Relaxed structures: VBiO5

Biaxial strain was applied to VBiO5 in the (001) plane. Positive strain is tensile. Indices refer to the conventional cell of the ordered crystal (C2/c). The atoms and the rest of the lattice relaxed, so that the only stress is the imposed one.

VBiO5 (C2/c), relaxed in r2SCAN (our DFT code):
{"group": "C2/c", "cell": {"a": 7.248, "b": 8.917, "c": 7.473, "beta": 114.47}, "sites": [["Bi", "4a", 0, 0, 0], ["O", "4e", 0, 0.0934, 0.25], ["O", "8f", 0.0905, 0.2164, 0.6244], ["O", "8f", 0.1926, 0.4408, 0.9118], ["V", "4e", 0, 0.3325, 0.75]]}

VBiO5 (C2/c), relaxed in LDA (CP2K):
{"group": "C2/c", "cell": {"a": 7.101, "b": 8.888, "c": 7.407, "beta": 114.03}, "sites": [["Bi", "4a", 0, 0, 0], ["O", "4e", 0, 0.1027, 0.75], ["O", "8f", 0.1042, 0.2143, 0.1337], ["O", "8f", 0.1886, 0.4366, 0.4221], ["V", "4e", 0, 0.33, 0.25]]}

VBiO5 (C2/c), -0.75% biaxial strain in the (001) plane, relaxed in r2SCAN (our DFT code):
{"group": "C2/c", "cell": {"a": 7.194, "b": 8.85, "c": 7.467, "beta": 113.9}, "sites": [["Bi", "4a", 0, 0, 0], ["O", "4e", 0, 0.0944, 0.75], ["O", "8f", 0.0935, 0.2168, 0.1258], ["O", "8f", 0.1914, 0.4418, 0.4136], ["V", "4e", 0, 0.3336, 0.25]]}

VBiO5 (C2/c), -0.75% biaxial strain in the (001) plane, relaxed in PBEsol (our DFT code):
{"group": "C2/c", "cell": {"a": 7.235, "b": 8.883, "c": 7.492, "beta": 114.2}, "sites": [["Bi", "4a", 0, 0, 0], ["O", "4e", 0, 0.0959, 0.25], ["O", "8f", 0.092, 0.2171, 0.6251], ["O", "8f", 0.1913, 0.4416, 0.912], ["V", "4e", 0, 0.3331, 0.75]]}

VBiO5 (C2/c), -0.75% biaxial strain in the (001) plane, relaxed in LDA (CP2K):
{"group": "C2/c", "cell": {"a": 7.044, "b": 8.821, "c": 7.399, "beta": 113.45}, "sites": [["Bi", "4a", 0, 0, 0], ["O", "4e", 0, 0.1037, 0.75], ["O", "8f", 0.1075, 0.2146, 0.1351], ["O", "8f", 0.1873, 0.4375, 0.424], ["V", "4e", 0, 0.331, 0.25]]}

VBiO5 (C2/c), +0.75% biaxial strain in the (001) plane, relaxed in r2SCAN (our DFT code):
{"group": "C2/c", "cell": {"a": 7.302, "b": 8.983, "c": 7.479, "beta": 115.04}, "sites": [["Bi", "4a", 0, 0, 0], ["O", "4e", 0, 0.0924, 0.75], ["O", "8f", 0.0875, 0.216, 0.1231], ["O", "8f", 0.1936, 0.4397, 0.4099], ["V", "4e", 0, 0.3313, 0.25]]}

VBiO5 (C2/c), +0.75% biaxial strain in the (001) plane, relaxed in PBEsol (our DFT code):
{"group": "C2/c", "cell": {"a": 7.345, "b": 9.017, "c": 7.505, "beta": 115.33}, "sites": [["Bi", "4a", 0, 0, 0], ["O", "4e", 0, 0.0939, 0.75], ["O", "8f", 0.0856, 0.2164, 0.1222], ["O", "8f", 0.1934, 0.4396, 0.4082], ["V", "4e", 0, 0.3309, 0.25]]}

VBiO5 (C2/c), +0.75% biaxial strain in the (001) plane, relaxed in LDA (CP2K):
{"group": "C2/c", "cell": {"a": 7.15, "b": 8.955, "c": 7.414, "beta": 114.6}, "sites": [["Bi", "4a", 0, 0, 0], ["O", "4e", 0, 0.1017, 0.25], ["O", "8f", 0.1018, 0.2138, 0.6327], ["O", "8f", 0.1899, 0.4352, 0.9207], ["V", "4e", 0, 0.3286, 0.75]]}

VBiO5 (C2/c), +1.5% biaxial strain in the (001) plane, relaxed in r2SCAN (our DFT code):
{"group": "C2/c", "cell": {"a": 7.357, "b": 9.05, "c": 7.485, "beta": 115.6}, "sites": [["Bi", "4a", 0, 0, 0], ["O", "4e", 0, 0.0915, 0.25], ["O", "8f", 0.0845, 0.2155, 0.6218], ["O", "8f", 0.1945, 0.4387, 0.908], ["V", "4e", 0, 0.3303, 0.75]]}

VBiO5 (C2/c), +1.5% biaxial strain in the (001) plane, relaxed in PBEsol (our DFT code):
{"group": "C2/c", "cell": {"a": 7.4, "b": 9.084, "c": 7.511, "beta": 115.9}, "sites": [["Bi", "4a", 0, 0, 0], ["O", "4e", 0, 0.093, 0.25], ["O", "8f", 0.0825, 0.216, 0.6209], ["O", "8f", 0.1944, 0.4386, 0.9063], ["V", "4e", 0, 0.3299, 0.75]]}

VBiO5 (C2/c), +1.5% biaxial strain in the (001) plane, relaxed in LDA (CP2K):
{"group": "C2/c", "cell": {"a": 7.204, "b": 9.021, "c": 7.421, "beta": 115.17}, "sites": [["Bi", "4a", 0, 0, 0], ["O", "4e", 0, 0.1007, 0.75], ["O", "8f", 0.0989, 0.2134, 0.1315], ["O", "8f", 0.1912, 0.4342, 0.4192], ["V", "4e", 0, 0.3275, 0.25]]}

VBiO5 (C2/c), +1.5% biaxial strain in the (001) plane, other dimensions held, relaxed in r2SCAN (our DFT code):
{"group": "C2/c", "cell": {"a": 7.357, "b": 9.05, "c": 7.493, "beta": 114.79}, "sites": [["Bi", "4a", 0, 0, 0], ["O", "4e", 0, 0.0907, 0.25], ["O", "8f", 0.0822, 0.2161, 0.6198], ["O", "8f", 0.1943, 0.4393, 0.9051], ["V", "4e", 0, 0.3315, 0.75]]}

VBiO5 (C2/c), +1.5% biaxial strain in the (001) plane, other dimensions held, relaxed in PBEsol (our DFT code):
{"group": "C2/c", "cell": {"a": 7.4, "b": 9.084, "c": 7.519, "beta": 115.09}, "sites": [["Bi", "4a", 0, 0, 0], ["O", "4e", 0, 0.0922, 0.25], ["O", "8f", 0.0804, 0.2164, 0.6189], ["O", "8f", 0.1941, 0.4391, 0.9033], ["V", "4e", 0, 0.3311, 0.75]]}

VBiO5 (C2/c), +1.5% biaxial strain in the (001) plane, other dimensions held, relaxed in LDA (CP2K):
{"group": "C2/c", "cell": {"a": 7.204, "b": 9.021, "c": 7.425, "beta": 114.34}, "sites": [["Bi", "4a", 0, 0, 0], ["O", "4e", 0, 0.1001, 0.25], ["O", "8f", 0.0963, 0.2141, 0.629], ["O", "8f", 0.1908, 0.4352, 0.916], ["V", "4e", 0, 0.3289, 0.75]]}
